Relaxed structures: amorphous Ge23Sb22Se29S26

A learned potential made each cell by melting and quenching, and DFT then relaxed it at 0 K.

A cell of the glass, with its volume free (23 Ge, 26 S, 22 Sb and 29 Se atoms), relaxed in r2SCAN+rVV10:
100
Lattice="14.0976 0 0 0 14.0976 0 0 0 14.0976" pbc="T T T"
Se 9.9 12.361 0.29
Ge 4.209 10.482 0.426
Se 1.927 7.351 0.582
Ge 1.934 1.185 0.768
Ge 5.492 2.643 0.801
Ge 0.684 11.993 0.846
Se 9.332 2.725 0.865
Sb 9.044 7.356 1.04
Se 12.294 4.3 1.214
Se 6.196 4.916 1.171
S 5.816 8.797 1.175
Ge 7.755 12.936 1.326
Ge 7.481 1.308 1.503
S 2.551 13.102 1.455
Sb 12.352 1.668 1.908
Sb 13.467 9.871 1.966
Ge 10.933 10.991 2.023
S 3.795 2.205 2.281
Ge 10.84 5.895 2.251
Sb 2.668 4.444 2.488
Sb 3.562 7.562 2.601
Se 2.668 10.074 2.59
Se 0.541 1.559 2.901
Sb 8.884 9.582 3.108
Ge 9.369 3.022 3.244
S 12.351 7.24 3.246
Se 7.611 12.244 3.526
S 11.762 12.578 3.477
S 7.502 1.929 3.723
S 9.428 5.132 3.871
Sb 13.898 5.367 4.067
Se 11.308 2.047 4.288
S 1.382 7.325 4.474
Sb 1.859 12.395 4.566
Se 5.484 9.544 4.718
Sb 13.038 10.835 4.699
S 4.258 13.095 4.988
Sb 10.749 9.078 5.308
Sb 9.97 13.514 5.384
S 4.505 5.876 5.761
Se 1.162 0.352 6.211
Se 4.455 2.479 6.248
Se 12.424 5.901 6.212
Se 7.921 7.216 6.231
Ge 5.628 7.766 6.231
Se 9.174 11.019 6.441
Se 1.515 4.013 6.494
Se 2.016 10.559 6.452
Ge 3.445 0.366 6.615
Sb 2.311 6.554 6.678
S 7.972 3.548 6.768
Sb 4.597 10.838 6.834
S 12.051 13.046 6.843
Ge 6.352 2.271 7.585
Ge 13.526 4.386 7.599
Se 6.87 13.989 7.588
S 12.329 2.488 7.801
Sb 9.379 0.492 8.148
S 4.767 8.549 8.099
Sb 7.658 5.6 8.216
Sb 10.562 11.988 8.499
Se 10.225 5.523 8.637
S 3.417 13.689 8.719
S 12.144 8.797 8.756
Ge 1.942 9.683 9.309
S 13.751 5.434 9.561
S 6.034 2.78 9.725
Ge 10.522 7.595 9.745
Se 8.44 8.709 9.782
S 0.427 11.524 9.845
Ge 12.751 2.01 9.941
S 5.955 11.257 9.909
Sb 5.5 13.712 10.056
S 0.874 2.047 10.217
Se 3.281 4.936 10.207
Sb 8.467 2.937 10.447
S 11.978 14.076 10.438
Ge 3.931 10.656 10.734
Ge 1.108 4.213 10.778
S 1.053 8.176 10.915
Sb 13.114 9.419 11.015
Se 11.516 3.288 11.527
S 8.19 5.026 11.898
Se 11.528 7.074 11.867
Ge 1.137 12.213 11.887
Se 3.476 12.766 12.009
Se 8.318 0.901 12.078
Se 4.242 8.666 12.066
Sb 8.202 9.992 12.076
Ge 4.175 4.7 12.4
Sb 10.907 0.929 12.573
Se 4.626 2.338 12.711
S 0.527 4.457 12.915
Ge 6.362 5.703 12.987
Ge 6.358 8.249 13.131
S 1.209 10.471 13.274
Se 13.853 13.595 13.275
Sb 10.597 8.979 13.426
Se 6.101 12.298 13.917
Ge 2.381 5.092 14.064

A cell of the glass, with its volume free (23 Ge, 26 S, 22 Sb and 29 Se atoms), relaxed in r2SCAN+rVV10:
100
Lattice="14.1267 0 0 0 14.1267 0 0 0 14.1267" pbc="T T T"
Se 6.079 13.001 0.01
Se 1.478 11.592 0.094
Se 10.099 2.652 0.362
S 6.599 3.999 0.857
Ge 9.614 0.419 1.048
Sb 1.87 0.061 1.188
Sb 1.018 8.556 1.299
S 4.259 10.843 1.779
Ge 8.579 3.736 1.911
Se 9.721 5.843 1.941
Sb 5.311 5.782 2.006
S 6.709 7.871 1.97
Sb 4.523 13.306 2.081
Se 2.07 2.759 2.174
S 11.014 13.216 2.17
Sb 13.54 2.593 2.311
Sb 13.222 10.466 2.408
S 7.996 0.65 2.616
Se 11.343 8.637 2.603
S 0.673 6.605 2.864
Ge 8.103 6.833 3.354
S 7.976 11.352 3.358
Se 1.178 13.215 3.499
Sb 12.496 4.879 3.755
S 3.754 7.95 4.042
Ge 8.543 2.572 4.116
Sb 9.474 13.14 4.178
Se 6.538 5.281 4.342
Sb 13.489 0.737 4.479
Se 11.017 2.731 4.542
Sb 3.079 3.114 4.621
Ge 1.612 7.65 4.592
Sb 6.028 11.93 4.747
Ge 10.831 8.943 4.846
Se 0.83 9.933 4.813
S 8.959 7.729 5.228
Ge 6.073 1.588 5.293
Se 3.725 0.78 5.477
Se 10.914 11.135 5.67
Ge 0.783 2.594 5.926
Ge 4.879 7.192 5.937
S 7.065 13.685 6.062
S 12.159 7.856 6.317
Se 6.526 9.968 6.435
Sb 13.377 4.673 6.512
Ge 1.298 6.395 6.665
Sb 13.534 9.765 7.023
Se 3.43 5.448 7.066
Ge 4.177 9.588 7.244
Se 9.24 4.625 7.282
S 3.342 11.8 7.327
S 6.238 2.59 7.511
Ge 8.856 9.563 7.587
Sb 12.057 1.389 7.716
Sb 6.959 5.669 7.904
Se 9.57 0.711 8.067
Se 1.575 1.669 8.062
S 12.389 13.128 8.215
Ge 8.33 2.683 8.286
Se 1.074 8.159 8.284
Se 8.349 11.615 9.135
Se 7.956 7.763 9.299
S 11.147 9.37 9.51
Sb 2.496 11.245 9.532
Ge 0.488 2.839 9.811
S 0.757 5.063 9.773
S 11.322 5.751 9.814
Se 4.654 9.602 9.791
S 12.421 2.412 9.954
Sb 5.364 13.822 10.045
Se 4.336 3.245 10.067
Ge 6.431 4.467 10.303
Ge 10.161 7.552 10.4
Ge 11.83 12.984 10.401
S 8.134 3.009 10.533
Ge 6.337 11.325 10.474
Ge 10.21 11.08 10.646
S 13.748 11.885 10.924
S 3.172 13.173 10.895
Ge 13.219 5.862 11.093
Se 13.865 8.076 11.574
S 1.278 2.021 11.731
Sb 3.816 6.703 11.724
Ge 11.18 0.756 12.031
Ge 3.176 3.149 12.136
Se 6.314 6.03 12.054
S 6.853 10.065 12.237
Sb 6.253 0.993 12.622
Se 9.73 7.724 12.686
Se 9.173 13.482 13.045
Sb 9.302 10.378 13.125
Ge 13.603 12.208 13.098
Se 13.015 4.894 13.213
S 2.841 5.036 13.264
Sb 4.271 10.74 13.444
S 12.902 0.146 13.523
S 4.06 1.673 13.555
Sb 12.844 7.535 13.899
Se 4.03 8.116 13.896
Se 12.175 10.478 13.928

A cell of the glass, with its volume free (23 Ge, 26 S, 22 Sb and 29 Se atoms), relaxed in r2SCAN+rVV10:
100
Lattice="14.0711 0 0 0 14.0711 0 0 0 14.0711" pbc="T T T"
Ge 7.357 2.938 0.226
S 13.116 6.754 0.264
S 6.077 4.822 0.61
Se 13.791 2.023 0.837
Sb 4.039 9.016 1.119
Se 6.311 10.3 1.347
Sb 10.194 11.494 1.316
S 12.578 12.159 1.339
S 9.628 7.496 1.654
S 2.337 5.94 1.8
Ge 8.107 0.699 1.916
Se 3.756 1.919 1.852
S 10.069 2.036 1.852
Ge 0.26 6.625 2.119
Ge 2.954 13.654 2.088
S 0.088 8.799 2.568
Sb 8.747 5.697 3.106
S 3.179 10.224 3.111
S 5.187 13.165 3.061
Sb 10.514 9.148 3.212
Sb 11.391 0.685 3.393
Sb 6.062 6.865 3.508
Se 9.542 12.887 3.503
Se 13.079 5.185 3.636
S 7.393 1.878 3.798
Ge 2.547 4.848 3.862
Se 4.987 4.566 3.967
Sb 5.337 10.933 4.203
Se 1.451 13.801 4.251
S 8.379 9.608 4.406
Sb 0.56 2.355 4.507
Ge 6.124 0.371 4.729
Sb 1.013 9.269 4.793
Se 9.806 6.268 5.387
Se 10.64 1.956 5.556
Ge 13.808 6.141 5.769
Sb 2.272 6.839 5.782
S 12.839 8.211 5.804
S 6.049 7.44 5.948
S 7.182 12.875 5.865
Se 4.423 1.354 6.026
Ge 2.877 13.588 6.194
Se 3.653 11.372 6.302
Sb 8.433 8.189 6.432
S 1.71 3.254 6.533
Se 7.124 3.793 6.512
Sb 12.823 0.968 6.568
Ge 5.141 5.172 6.949
Se 13.447 11.135 7.5
Se 10.06 12.489 7.647
Se 12.74 5.148 7.696
Ge 13.928 3.052 7.799
Ge 5.943 13.044 7.904
Ge 13.404 8.572 8.131
S 1.741 13.907 8.099
Se 6.977 10.769 8.474
Sb 8.479 3.355 8.64
Se 10.975 8.921 8.772
Ge 11.558 11.243 9.047
Sb 1.632 11.512 8.962
Se 4.211 2.462 9.086
S 9.215 5.729 9.116
Se 3.652 8.847 9.127
S 7.331 0.519 9.165
S 5.91 6.01 9.261
Ge 9.266 13.65 9.538
S 2.17 5.61 9.719
Ge 5.27 10.402 10.033
Se 0.512 2.378 10.067
Ge 4.049 6.789 10.215
Se 11.041 0.984 10.331
Ge 2.599 3.477 10.409
Sb 6.167 3.641 10.493
Se 4.1 12.43 10.464
Sb 8.842 9.597 10.953
S 0.432 8.149 11.131
S 0.332 11.805 11.123
Sb 12.707 4.593 11.158
Ge 9.35 5.774 11.346
S 9.078 12.249 11.334
Ge 11.515 12.136 11.504
S 11.308 6.548 11.876
Se 6.324 9.971 12.149
Se 8.817 3.587 12.223
S 4.263 7.031 12.404
Se 8.016 7.354 12.47
Ge 6.111 5.637 12.554
Sb 0.699 6.102 12.566
Se 11.137 9.885 12.579
Se 6.034 1.406 12.696
Sb 13.955 9.873 12.694
Se 2.909 3.723 12.762
Ge 3.969 12.218 12.912
Se 2.376 14.044 12.897
Sb 10.501 1.086 12.99
S 2.766 10.401 13.55
Ge 3.851 1.695 13.571
Ge 6.447 12.098 13.635
Sb 13.032 13.87 13.628
Sb 11.909 3.495 13.771

A cell of the glass, with its volume free (23 Ge, 26 S, 22 Sb and 29 Se atoms), relaxed in r2SCAN+rVV10:
100
Lattice="14.0475 0 0 0 14.0475 0 0 0 14.0475" pbc="T T T"
Ge 3.398 2.391 0.128
S 4.353 8.963 0.055
Sb 8.258 11.068 0.447
Se 0.968 13.136 0.376
Se 12.425 3.944 0.548
Se 1.876 6.147 0.639
Ge 3.279 12.887 0.713
Sb 10.075 1.228 1.231
Se 10.205 7.166 1.346
Sb 6.381 8.575 1.407
Sb 7.223 1.14 1.682
S 2.473 2.405 2.142
S 7.101 12.626 2.096
Ge 11.575 5.399 2.265
Se 1.574 9.964 2.394
Sb 13.965 12.005 2.479
S 3.883 13.076 2.832
Se 10.641 13.285 2.879
Se 13.412 1.514 3.132
Se 5.738 4.152 3.127
S 10.184 4.035 3.371
Sb 4.59 7.106 3.404
S 8.886 9.557 3.571
Ge 11.271 9.714 3.553
Ge 3.282 11.041 3.576
Se 13.208 6.252 3.729
Se 5.307 9.729 3.707
Ge 3.787 3.014 3.851
Ge 8.489 13.054 3.884
Sb 8.603 5.877 4.065
Se 7.474 1.121 4.283
Sb 1.133 13.922 4.329
Se 2.246 4.438 4.918
Sb 11.689 1.325 5.028
Ge 11.676 7.662 5.049
Ge 8.91 11.027 5.239
Se 4.278 1.504 5.642
Sb 6.64 4.45 5.596
Se 5.982 7.009 5.593
S 2.776 11.647 5.624
Se 11.211 11.107 5.699
Se 2.208 7.96 5.776
S 9.916 6.521 6.056
Sb 0.755 10.077 6.165
Se 12.97 3.334 6.445
Sb 13.393 13.519 6.6
Ge 2.625 2.889 6.701
S 7.574 10.38 6.895
Ge 0.641 6.455 7.107
Se 12.785 8.089 7.145
S 8.55 13.777 7.106
Se 9.482 3.237 7.242
Ge 0.529 1.764 7.432
S 3.514 4.293 8.204
Ge 8.485 5.681 8.282
Sb 3.783 7.389 8.432
S 3.924 9.91 8.378
Ge 7.871 12.054 8.383
Se 2.155 12.989 8.511
Ge 11.634 3.526 8.605
Sb 8.651 1.42 8.881
Sb 1.544 10.386 8.995
Se 11.241 0.968 9.213
S 1.428 7.466 9.168
Se 7.242 7.973 9.306
Ge 11.746 11.553 9.263
S 5.937 12.571 9.277
Ge 9.859 8.539 9.692
Se 0.535 2.198 9.831
Se 10.33 6.055 9.808
S 4.125 1.46 10.207
Se 9.386 11.727 10.178
Ge 5.376 10.512 10.318
Se 6.909 4.269 10.36
S 12.519 9.53 10.373
Sb 2.847 3.536 10.459
Sb 2.252 13.98 10.868
Ge 6.368 6.556 10.976
S 4.188 6.916 10.97
Sb 13.081 12.743 11.381
S 3.452 11.427 11.502
S 0.159 5.555 11.628
Sb 11.732 1.192 11.791
S 7.274 1.03 12.215
Se 9.601 8.861 12.315
Ge 11.874 9.609 12.497
Ge 7.027 3.198 12.603
Sb 1.228 7.589 12.563
S 6.538 11.764 12.892
Sb 9.403 13.764 12.86
S 1.384 2.553 13.109
Sb 9.568 6.072 13.053
S 7.111 6.766 13.099
S 11.81 11.728 13.273
Ge 4.473 11.126 13.495
S 4.311 0.455 13.59
Se 4.906 4.108 13.616
Ge 0.464 4.594 13.621
S 8.657 3.751 13.997
Se 13.208 8.352 13.994

A cell of the glass, with its volume free (23 Ge, 26 S, 22 Sb and 29 Se atoms), relaxed in r2SCAN+rVV10:
100
Lattice="14.2619 0 0 0 14.2619 0 0 0 14.2619" pbc="T T T"
S 12.894 6.073 0.334
S 3.746 14.06 0.386
S 6.297 7.369 0.671
Se 7.823 3.684 1.173
Ge 0.319 9.703 1.514
Se 0.274 12.112 1.456
Se 9.82 6.8 1.646
S 2.576 9.228 1.578
S 7.339 14.087 1.667
Ge 5.541 4.632 1.849
Se 11.005 13.84 1.939
Ge 13.213 4.715 2.078
S 0.128 1.095 2.189
Sb 1.195 3.291 2.193
S 11.428 3.339 2.193
Ge 7.793 7.65 2.329
Ge 7.305 1.836 2.559
S 5.107 11.696 2.67
Se 7.929 9.983 2.818
Sb 3.718 13.716 2.799
Ge 12.253 1.357 2.865
Sb 10.483 9.731 3.002
S 5.27 2.539 3.239
Ge 3.574 10.258 3.356
S 13.298 6.318 3.652
Se 13.806 9.483 3.831
Sb 14.227 12.035 3.976
Sb 10.817 12.456 4.162
S 8.64 1.676 4.333
Se 7.086 6.474 4.306
Sb 9.526 5.597 4.643
S 0.917 3.39 4.77
Se 3.989 8.503 4.793
S 2.386 11.632 4.758
Sb 8.233 13.518 5.041
S 12.016 1.231 5.088
S 3.888 4.422 5.326
Ge 14.094 5.2 5.444
Se 10.298 8.349 5.42
Sb 6.241 3.46 5.569
Sb 0.04 0.731 5.774
Sb 7.985 9.091 6.24
Ge 2.176 9.568 6.191
Se 12.132 4.603 6.585
Ge 3.304 2.052 6.923
Se 1.144 6.585 6.902
S 5.612 1.688 7.064
Se 8.654 4.957 7.119
Se 9.31 0.3 7.169
Ge 3.216 5.411 7.201
S 14.008 12.891 7.295
Se 4.973 6.95 7.583
Se 3.789 10.725 7.773
Se 13.943 2.039 8.042
Sb 8.295 7.202 8.45
Se 10.177 10.95 8.493
S 3.121 3.722 8.637
Se 3.005 0.05 8.722
Ge 8.871 12.912 8.769
Ge 0.593 14.257 8.817
Sb 11.106 7.639 8.946
Ge 12.022 5.128 8.964
Ge 4.318 8.806 8.958
Se 6.567 12.357 9.022
Sb 10.466 2.969 9.248
S 13.389 9.808 10.023
S 6.111 9.144 10.224
Sb 1.367 10.958 10.313
Se 2.442 8.26 10.383
Sb 11.703 11.482 10.571
Sb 14.077 5.667 10.678
Se 5.212 5.323 10.809
S 5.618 1.148 10.867
Se 12.158 1.831 10.914
Se 9.22 14.03 10.87
Ge 6.894 13.556 11.032
Sb 1.464 3.295 11.056
Se 0.311 13.579 11.057
Se 9.181 4.131 11.214
S 3.871 11.948 11.265
Sb 3.057 0.006 11.405
S 10.952 7.443 11.445
Ge 5.848 7.448 11.728
Ge 10.692 9.579 12.162
Ge 3.422 4.758 12.273
Ge 3.693 8.296 12.533
S 1.069 10.778 12.844
Sb 6.553 2.503 12.911
Sb 10.808 2.899 12.854
Ge 12.928 4.563 12.875
Se 8.453 9.74 12.958
S 6.682 12.591 13.029
Sb 8.112 7.187 13.196
Se 0.348 2.92 13.494
Ge 13.84 8.688 13.52
Se 2.534 6.518 13.635
Sb 3.443 10.821 13.632
Se 4.28 3.256 14.02
S 11.929 9.884 14.008
Ge 5.961 0.142 14.166

A cell of the glass, with its volume free (23 Ge, 26 S, 22 Sb and 29 Se atoms), relaxed in r2SCAN+rVV10:
100
Lattice="14.1357 0 0 0 14.1357 0 0 0 14.1357" pbc="T T T"
Se 1.052 9.864 0.003
S 12.611 1.099 0.132
Sb 13.534 5.282 0.117
Ge 5.971 13.391 0.176
Ge 10.774 2.488 0.353
Ge 14.112 2.69 0.498
Se 11.289 11.047 0.748
Se 8.655 5.345 0.861
Se 3.867 8.047 0.899
S 6.978 11.466 0.894
Sb 7.492 1.342 1.003
Se 3.868 13.643 1.028
Sb 10.591 8.646 1.498
Ge 13.433 10.36 1.481
Se 5.51 4.919 1.732
S 1.507 5.673 1.932
Sb 2.822 10.238 1.928
Sb 3.091 3.76 2.122
Se 11.929 5.221 2.486
S 12.846 8.42 2.465
S 8.881 14.089 2.538
Ge 5.216 7.132 2.605
S 7.005 8.422 2.734
S 0.225 12.04 2.693
Se 0.372 2.427 2.869
Ge 7.483 12.385 2.857
Sb 10.835 3.097 3.611
Ge 0.056 4.807 3.714
Se 1.655 8.905 3.92
S 5.702 12.987 4.035
Se 8.676 10.983 4.398
Ge 3.624 4.5 4.643
Ge 0.493 10.835 4.588
S 9.178 4.613 4.74
Se 4.386 6.754 4.834
Sb 11.98 13.145 4.904
Ge 7.404 8.779 4.983
Se 5.529 2.938 5.139
Sb 2.156 1.216 5.427
Se 12.375 10.556 5.372
S 12.227 3.253 5.671
Se 5.279 10.052 5.793
S 8.825 1.201 5.922
Ge 6.731 12.143 5.963
Se 1.791 12.232 5.966
Se 11.336 7.015 6.301
Sb 1.74 3.99 6.367
Ge 10.703 4.716 6.407
Sb 6.8 4.545 6.805
S 0.954 7.106 6.755
Sb 9.871 13.313 6.913
Sb 4.669 1.015 6.976
S 0.541 1.217 7.247
Sb 13.692 13.087 7.286
Ge 8.269 2.478 7.709
Ge 13.163 7.176 7.843
Ge 5.146 8.893 7.995
Sb 9.216 9.696 8.103
S 11.481 0.463 8.246
Ge 3.588 3.196 8.175
Se 1.861 9.731 8.17
Se 9.969 4.033 8.539
S 7.305 8.11 8.49
S 5.237 4.653 8.735
Sb 2.693 7.239 8.801
S 3.329 13.649 9.05
Sb 13.135 9.554 9.192
Se 13.04 5.406 9.424
Se 7.521 1.165 9.511
S 5.269 10.805 9.476
Ge 3.073 11.414 9.495
Se 8.74 11.611 9.746
Se 10.583 8.41 9.95
Se 2.104 2.978 10.028
Sb 0.286 13.826 10.425
Ge 0.645 6.628 10.513
Sb 11.069 0.327 10.695
Ge 6.429 7.197 10.717
Se 13.11 1.919 10.751
Sb 4.169 0.559 11.188
Se 4.009 7.859 11.212
S 13.904 8.578 11.268
Ge 8.513 2.651 11.37
S 8.702 5.734 11.458
Se 12.45 12.421 11.539
S 2.294 11.256 11.551
Sb 9.572 10.088 11.742
Ge 4.868 10.184 11.897
Se 6.113 13.042 11.935
Ge 3.021 3.924 12.153
Se 7.286 8.935 12.349
S 1.325 5.637 12.435
S 6.462 3.01 12.518
S 11.568 4.158 12.786
Sb 2.013 13.589 12.803
Sb 6.761 5.368 13.126
Se 9.218 0.861 13.222
Ge 10.079 5.801 13.192
S 11.151 7.759 13.341
S 1.861 2.215 13.5
